Relaxed structures: P63/mmc Mg(0001) on Pm-3m BaNbO3(100)

15 cells of Mg(0001) on 8 of BaNbO3(100), with [25-70] along [011]; the film is strained by +4.1% and +0.1% in the plane and −1.0% along its normal. The learned potential PET-MAD placed the film on the substrate, for up to three pairs of terminations. DFT then relaxed up to 6 Å on each side of the interface, with the rest of the substrate held and the rest of the film rigid, and the same atoms of each slab alone.

The interface (Ba24Mg75Nb24O72), relaxed in r2SCAN+rVV10:
195
Lattice="8.1741 8.1741 0 -8.1741 8.1741 0 0 0 35.84" pbc="T T F"
O 2.04 2.039 6.552
Ba -4.081 4.086 6.637
Ba 0.006 4.086 6.637
O -2.047 6.126 6.552
O 2.04 6.126 6.552
O 6.128 6.126 6.552
Ba -8.168 8.173 6.637
Ba -4.081 8.173 6.637
Ba 0.006 8.173 6.637
Ba 4.093 8.173 6.637
O -2.047 10.213 6.552
O 2.04 10.213 6.552
O 6.128 10.213 6.552
Ba -4.081 12.26 6.637
Ba 0.006 12.26 6.637
O 2.041 14.3 6.552
O 0 2.042 8.565
O -2.042 4.084 8.565
O 2.045 4.084 8.565
O -4.087 6.129 8.565
Nb -2.044 6.128 8.566
O 0 6.129 8.565
Nb 2.043 6.128 8.566
O 4.087 6.129 8.565
O -6.129 8.171 8.565
O -2.042 8.171 8.565
O 2.045 8.171 8.565
O 6.132 8.171 8.565
Nb -6.131 10.215 8.566
O -4.087 10.216 8.565
Nb -2.044 10.215 8.566
O 0 10.216 8.565
Nb 2.043 10.215 8.566
O 4.087 10.216 8.565
Nb 6.13 10.215 8.566
O -2.042 12.258 8.565
O 2.045 12.259 8.565
Nb -2.044 14.302 8.566
O 0 14.303 8.565
Nb 2.043 14.302 8.566
O -2.044 2.043 10.617
O 2.043 2.043 10.617
O -6.131 6.13 10.617
O -2.044 6.13 10.617
O 2.043 6.13 10.617
O 6.13 6.13 10.617
O -2.044 10.217 10.617
O 2.043 10.217 10.617
Ba -0.003 4.083 10.651
Ba 4.085 4.083 10.651
Ba -4.09 8.17 10.651
Ba -0.003 8.17 10.651
Ba 4.084 8.17 10.651
Ba 8.172 8.17 10.651
Ba -0.003 12.257 10.651
Ba 4.085 12.257 10.651
O -0.003 2.043 12.658
O -2.047 4.086 12.668
O 2.045 4.086 12.661
O -4.086 6.131 12.668
Nb -2.043 6.131 12.69
O -0.003 6.128 12.658
Nb 2.045 6.136 12.666
O 4.088 6.135 12.655
Nb 6.13 6.131 12.684
O -6.134 8.166 12.652
O -2.041 8.172 12.665
O 2.04 8.18 12.652
O 6.133 8.174 12.665
Nb -6.13 10.21 12.666
O -4.086 10.21 12.655
Nb -2.044 10.214 12.684
O -0.001 10.218 12.666
Nb 2.041 10.218 12.688
O 4.088 10.215 12.668
Nb 6.131 10.215 12.69
O -2.044 12.26 12.663
O 2.044 12.26 12.661
O -0.001 14.302 12.666
Nb 2.041 14.302 12.688
O -2.025 2.044 14.709
O -2.025 6.129 14.709
O 6.122 6.138 14.696
O 2.045 6.156 14.665
O -6.129 10.191 14.667
O -2.053 10.21 14.696
O 2.042 10.223 14.69
O 2.041 14.3 14.691
Ba -4.074 4.088 14.823
Ba -0.043 4.087 14.778
Ba -4.078 8.155 14.815
Ba -0.016 8.191 14.824
Ba 4.097 8.194 14.814
Ba 8.157 8.158 14.824
Ba -4.075 12.26 14.771
Ba -0.012 12.262 14.831
O 1.951 4.087 16.637
Nb 2.011 2.075 16.692
O 4.058 6.013 16.743
Nb 2.013 6.1 16.689
O -6.042 8.184 16.736
O 2.135 8.166 16.732
O -4.116 10.334 16.744
Nb -2.037 2.045 16.842
O 0.023 1.958 16.843
O -1.908 4.088 16.828
O -4.086 6.011 16.788
Nb -2.036 6.131 16.84
Nb 6.091 6.121 16.801
O 0.024 6.217 16.841
O -2.153 8.172 16.814
O 6.019 8.178 16.816
O -0.018 10.14 16.783
Nb -2.082 10.229 16.801
Nb 2.046 10.233 16.791
O 4.088 10.343 16.789
O -1.987 12.262 16.792
O 1.937 12.263 16.812
Nb 2.045 14.293 16.793
O -0.019 14.387 16.785
Mg 3.766 5.642 18.926
Mg -5.667 8.104 18.892
Mg 2.515 8.248 18.885
Mg 0.003 9.895 18.936
Mg -4.406 10.703 18.927
Mg -0.006 14.63 18.94
Mg 0.122 1.645 19.043
Mg -1.604 4.093 19.047
Mg -4.027 5.73 18.992
Mg 0.134 6.535 19.038
Mg 5.728 8.087 18.996
Mg -2.435 8.264 18.993
Mg 4.146 10.631 18.993
Mg -1.884 12.261 18.986
Mg 1.674 12.267 19.02
Mg 1.901 4.117 21.354
Mg -3.629 4.104 21.631
Mg 1.959 10.461 21.599
Mg -0.533 12.284 21.622
Mg 1.96 14.098 21.599
Mg -0.897 2.539 21.733
Mg -0.906 5.689 21.73
Mg 4.83 5.709 21.713
Mg 1.924 7.192 21.709
Mg -3.602 7.471 21.666
Mg 7.425 7.55 21.671
Mg -0.759 8.85 21.676
Mg 4.579 8.926 21.671
Mg -6.244 9.209 21.705
Mg -3.35 10.702 21.715
Mg 0.072 0.843 24.259
Mg 0.072 4.113 24.259
Mg -2.653 5.747 24.259
Mg 2.797 5.747 24.259
Mg -5.377 7.382 24.259
Mg 0.072 7.382 24.259
Mg 5.521 7.382 24.259
Mg -2.653 9.017 24.259
Mg 2.797 9.017 24.259
Mg -5.378 10.652 24.259
Mg 0.072 10.652 24.259
Mg 5.521 10.652 24.259
Mg -2.653 12.287 24.259
Mg 2.797 12.287 24.259
Mg 0.072 13.922 24.259
Mg -0.783 2.477 26.829
Mg -3.508 4.112 26.829
Mg 1.941 4.112 26.829
Mg -0.783 5.747 26.829
Mg 4.666 5.747 26.829
Mg -3.508 7.382 26.829
Mg 1.941 7.382 26.829
Mg -6.233 9.017 26.829
Mg -0.783 9.017 26.829
Mg 4.666 9.017 26.829
Mg -3.508 10.652 26.829
Mg 1.941 10.652 26.829
Mg -0.783 12.286 26.829
Mg 1.941 13.921 26.829
Mg -0.783 15.556 26.829
Mg 0.074 0.842 29.416
Mg 0.074 4.111 29.416
Mg -2.651 5.746 29.416
Mg 2.799 5.746 29.416
Mg -5.376 7.381 29.416
Mg 0.074 7.381 29.416
Mg 5.523 7.381 29.416
Mg -2.651 9.016 29.416
Mg 2.799 9.016 29.416
Mg -5.376 10.651 29.416
Mg 0.074 10.651 29.416
Mg 5.523 10.651 29.416
Mg -2.651 12.286 29.416
Mg 2.798 12.286 29.416
Mg 0.074 13.92 29.416

The strained slab of P63/mmc Mg(0001) alone (Mg75), relaxed in r2SCAN+rVV10:
75
Lattice="8.1741 8.1741 0 -8.1741 8.1741 0 0 0 24" pbc="T T F"
Mg 0.102 0.864 6.845
Mg 0.101 4.134 6.847
Mg -2.623 5.767 6.844
Mg 2.827 5.769 6.845
Mg -5.348 7.403 6.844
Mg 0.098 7.403 6.847
Mg 5.552 7.405 6.843
Mg -2.625 9.039 6.846
Mg 2.824 9.037 6.847
Mg -5.348 10.674 6.845
Mg 0.102 10.674 6.846
Mg 5.55 10.672 6.846
Mg -2.623 12.309 6.844
Mg 2.826 12.309 6.848
Mg 0.101 13.944 6.846
Mg -0.742 2.502 9.433
Mg -3.468 4.135 9.432
Mg 1.983 4.136 9.434
Mg -0.744 5.772 9.433
Mg 4.708 5.775 9.432
Mg -3.469 7.406 9.433
Mg 1.979 7.406 9.435
Mg -6.191 9.041 9.432
Mg -0.743 9.041 9.434
Mg 4.706 9.038 9.432
Mg -3.467 10.678 9.433
Mg 1.982 10.676 9.433
Mg -0.743 12.312 9.433
Mg 1.981 13.945 9.434
Mg -0.745 15.584 9.435
Mg 0.094 0.866 11.999
Mg 0.094 4.135 11.999
Mg -2.631 5.77 11.999
Mg 2.819 5.77 11.999
Mg -5.356 7.405 11.999
Mg 0.094 7.405 11.999
Mg 5.543 7.405 11.999
Mg -2.631 9.04 11.999
Mg 2.818 9.04 11.999
Mg -5.356 10.675 11.999
Mg 0.094 10.675 11.999
Mg 5.543 10.675 11.999
Mg -2.631 12.309 11.999
Mg 2.819 12.309 11.999
Mg 0.094 13.944 11.999
Mg -0.761 2.5 14.569
Mg -3.486 4.135 14.569
Mg 1.963 4.135 14.569
Mg -0.762 5.77 14.569
Mg 4.688 5.77 14.569
Mg -3.486 7.405 14.569
Mg 1.963 7.405 14.569
Mg -6.211 9.039 14.569
Mg -0.762 9.039 14.569
Mg 4.688 9.039 14.569
Mg -3.486 10.674 14.569
Mg 1.963 10.674 14.569
Mg -0.761 12.309 14.569
Mg 1.963 13.944 14.569
Mg -0.761 15.579 14.569
Mg 0.096 0.864 17.157
Mg 0.096 4.134 17.157
Mg -2.629 5.769 17.157
Mg 2.82 5.769 17.157
Mg -5.354 7.404 17.157
Mg 0.096 7.404 17.157
Mg 5.545 7.404 17.157
Mg -2.629 9.039 17.157
Mg 2.82 9.039 17.157
Mg -5.354 10.673 17.157
Mg 0.096 10.673 17.157
Mg 5.545 10.673 17.157
Mg -2.629 12.308 17.157
Mg 2.82 12.308 17.157
Mg 0.096 13.943 17.157

The interface (Ba24Mg75Nb24O72), relaxed in r2SCAN+rVV10:
195
Lattice="8.1741 8.1741 0 -8.1741 8.1741 0 0 0 38.4" pbc="T T F"
O 0.001 2.045 7.123
O -2.045 4.086 7.122
O 2.042 4.086 7.122
O -4.087 6.132 7.123
O 0.001 6.132 7.123
O 4.088 6.132 7.123
O -6.132 8.173 7.122
O -2.045 8.173 7.122
O 2.042 8.173 7.122
O 6.129 8.173 7.122
O -4.087 10.219 7.123
O 0.001 10.219 7.123
O 4.088 10.219 7.123
O -2.045 12.26 7.122
O 2.042 12.26 7.122
O 0.001 14.306 7.123
Nb -2.043 2.044 7.191
Nb 2.044 2.044 7.191
Nb -6.13 6.132 7.191
Nb -2.043 6.131 7.191
Nb 2.044 6.132 7.191
Nb 6.131 6.131 7.191
Nb -2.043 10.219 7.191
Nb 2.044 10.219 7.191
O -2.042 2.043 9.128
Ba -0.002 4.085 9.085
Ba 4.085 4.085 9.085
O -6.129 6.13 9.128
O -2.042 6.13 9.128
O 2.045 6.13 9.128
Ba -4.089 8.173 9.085
Ba -0.002 8.173 9.085
Ba 4.085 8.173 9.085
Ba 8.172 8.173 9.085
O -6.129 10.217 9.128
O -2.042 10.217 9.128
O 2.045 10.217 9.128
Ba -0.002 12.26 9.085
Ba 4.085 12.26 9.085
O -2.042 14.304 9.128
Nb -2.042 2.043 11.19
O 0.002 2.044 11.185
O -2.041 4.087 11.184
O 2.046 4.087 11.184
Nb -6.129 6.13 11.19
O -4.085 6.131 11.185
Nb -2.042 6.13 11.19
O 0.002 6.131 11.185
Nb 2.045 6.13 11.19
O 4.089 6.131 11.185
O -6.128 8.174 11.184
O -2.041 8.174 11.184
O 2.046 8.174 11.184
O 6.133 8.174 11.184
Nb -6.129 10.217 11.19
O -4.086 10.218 11.185
Nb -2.042 10.217 11.19
O 0.002 10.218 11.185
Nb 2.045 10.217 11.19
O 4.089 10.218 11.185
O -2.041 12.261 11.184
O 2.046 12.261 11.184
Nb -2.042 14.304 11.19
O 0.002 14.305 11.185
O -2.043 2.044 13.237
O 2.045 2.044 13.236
Ba -4.086 4.088 13.237
Ba 0 4.088 13.236
O -6.128 6.131 13.238
O -2.043 6.131 13.239
O 2.043 6.131 13.235
Ba -8.171 8.175 13.235
Ba -4.085 8.173 13.237
Ba 0 8.174 13.236
Ba 4.088 8.175 13.236
O -2.042 10.218 13.237
O 2.044 10.218 13.237
Ba -4.086 12.26 13.236
Ba 0.003 12.261 13.235
O -2.042 14.305 13.235
Nb -2.045 2.045 15.313
O 0 2.044 15.262
O -2.043 4.089 15.261
O 2.045 4.087 15.262
Nb -6.128 6.131 15.315
O -4.087 6.131 15.271
Nb -2.045 6.131 15.316
O 0.002 6.131 15.265
Nb 2.046 6.131 15.31
O 4.088 6.131 15.254
Nb 6.13 6.131 15.309
O -6.13 8.174 15.261
O -2.043 8.174 15.261
O 2.045 8.176 15.262
O 6.131 8.176 15.264
Nb -6.128 10.218 15.313
O -4.087 10.218 15.262
Nb -2.044 10.217 15.313
O 0 10.218 15.263
Nb 2.046 10.219 15.312
O 4.088 10.218 15.262
O -2.043 12.261 15.263
O 2.045 12.263 15.261
O -0.001 14.305 15.26
O -2.047 2.057 17.212
O -2.039 6.132 17.216
O 2.06 6.133 17.209
O 6.12 6.131 17.208
O -6.129 10.212 17.211
O -2.047 10.209 17.212
O 2.046 10.226 17.211
O 2.031 14.306 17.213
Ba -0.001 0.001 17.412
Ba 0.003 4.088 17.417
Ba 4.09 4.096 17.434
Ba -4.087 8.183 17.439
Ba 0.003 8.177 17.416
Ba 4.089 8.165 17.434
Ba -0.001 12.264 17.413
Ba 4.087 12.253 17.439
Mg -1.509 2.859 20.936
Mg -1.508 6.14 20.859
Mg -1.508 9.422 20.933
Mg 1.236 14.314 20.893
Mg 1.234 1.245 20.961
Mg 1.233 4.51 21.032
Mg 3.946 6.14 21.019
Mg 1.232 7.771 21.033
Mg 6.658 7.769 21.008
Mg 1.235 11.035 20.963
Mg -1.516 12.685 21.007
Mg -4.235 4.512 21.115
Mg -4.235 7.77 21.115
Mg 3.945 9.42 21.062
Mg -4.229 11.035 21.062
Mg 0.368 2.861 23.585
Mg -2.333 4.512 23.581
Mg 3.093 4.511 23.611
Mg -5.095 6.141 23.62
Mg 0.362 6.141 23.588
Mg 5.823 6.141 23.595
Mg -2.333 7.771 23.581
Mg 3.093 7.771 23.611
Mg -5.089 9.417 23.618
Mg 0.368 9.422 23.585
Mg 5.83 9.416 23.592
Mg -2.344 11.04 23.592
Mg 3.085 11.04 23.618
Mg 0.376 12.688 23.574
Mg 0.376 15.943 23.574
Mg 1.225 1.237 26.16
Mg -1.5 2.872 26.16
Mg -4.224 4.507 26.16
Mg 1.225 4.507 26.16
Mg -1.5 6.142 26.16
Mg 3.95 6.142 26.16
Mg -4.224 7.777 26.16
Mg 1.225 7.776 26.16
Mg 6.675 7.777 26.16
Mg -1.5 9.411 26.16
Mg 3.95 9.411 26.16
Mg -4.224 11.046 26.16
Mg 1.225 11.046 26.16
Mg -1.5 12.681 26.16
Mg 1.225 14.316 26.16
Mg 0.37 2.872 28.73
Mg -2.355 4.506 28.73
Mg 3.095 4.506 28.73
Mg -5.08 6.141 28.73
Mg 0.37 6.141 28.73
Mg 5.819 6.141 28.73
Mg -2.355 7.776 28.73
Mg 3.095 7.776 28.73
Mg -5.08 9.411 28.73
Mg 0.37 9.411 28.73
Mg 5.819 9.411 28.73
Mg -2.355 11.046 28.73
Mg 3.095 11.046 28.73
Mg 0.37 12.681 28.73
Mg 0.37 15.95 28.73
Mg 1.227 1.236 31.317
Mg -1.498 2.871 31.317
Mg -4.222 4.506 31.317
Mg 1.227 4.506 31.317
Mg -1.498 6.14 31.317
Mg 3.952 6.14 31.317
Mg -4.222 7.775 31.317
Mg 1.227 7.775 31.317
Mg 6.677 7.775 31.317
Mg -1.498 9.41 31.317
Mg 3.952 9.41 31.317
Mg -4.222 11.045 31.317
Mg 1.227 11.045 31.317
Mg -1.498 12.68 31.317
Mg 1.227 14.315 31.317
